Relaxed structures: Ni3Al4 with Zn on 5 of 24 Ni sites

The cell and atoms relaxed within their starting symmetry. The learned potential PET-MAD chose the sites of any additives.

The crystal (Al32Ni19Zn5), relaxed in r2SCAN:
56
Lattice="9.9317 -0.0255 0.0008 -3.3346 9.3804 -0.0274 -3.2979 -4.701 8.1103" pbc="T T T"
Zn 4.051 2.303 -0.001
Al 8.184 4.639 0.036
Al 3.271 4.729 -0.009
Ni -2.412 7.034 -0.002
Ni 7.439 0 0.096
Al 1.528 2.35 0.073
Al 0.053 7.083 0.126
Al 0.049 3.542 1.89
Al 1.57 5.817 1.873
Al 6.635 -1.191 2.044
Al 1.682 -1.135 2.025
Al -1.454 1.105 2.008
Zn 5.85 1.235 2.026
Ni -2.453 3.418 2.007
Ni 2.548 3.517 2.032
Al 5.001 3.68 2.025
Ni -0.898 5.834 2.034
Al 6.584 5.783 1.999
Ni 4.045 5.895 2.024
Ni 5.771 8.097 1.967
Al 3.092 1.086 2.06
Al 4.893 -0.101 3.919
Ni 0.844 -2.293 4.019
Al -0.029 -0.045 3.999
Ni 4.156 2.222 3.998
Ni 0.827 4.67 3.961
Al -4.902 6.975 4.023
Ni 2.471 -0.011 4.128
Zn -0.874 2.373 4.089
Al 1.717 2.364 4.095
Al -3.432 2.68 4.055
Al 3.377 4.564 4.101
Al -1.676 4.786 4.099
Zn 2.476 6.939 4.07
Al -0.084 6.99 4.056
Al -3.339 5.738 5.904
Ni 4.239 -1.169 6.013
Ni 0.756 1.122 6.029
Zn 5.745 1.179 6.03
Ni -2.486 -3.451 6.102
Ni -0.743 -1.259 6.091
Al 1.722 -1.194 6.082
Ni -2.473 3.403 6.085
Al 0.089 3.577 6.103
Al 4.828 3.562 6.057
Al 1.591 5.711 6.095
Al -3.201 -1.14 6.188
Al -1.663 1.044 6.185
Al 3.197 1.176 6.158
Al 3.315 -2.323 7.955
Al 1.707 2.276 8.045
Al -1.648 4.607 8.018
Ni -4.111 4.706 8.018
Ni 5.726 -2.41 8.06
Ni -0.756 2.354 8.056
Al -6.616 4.654 8.071
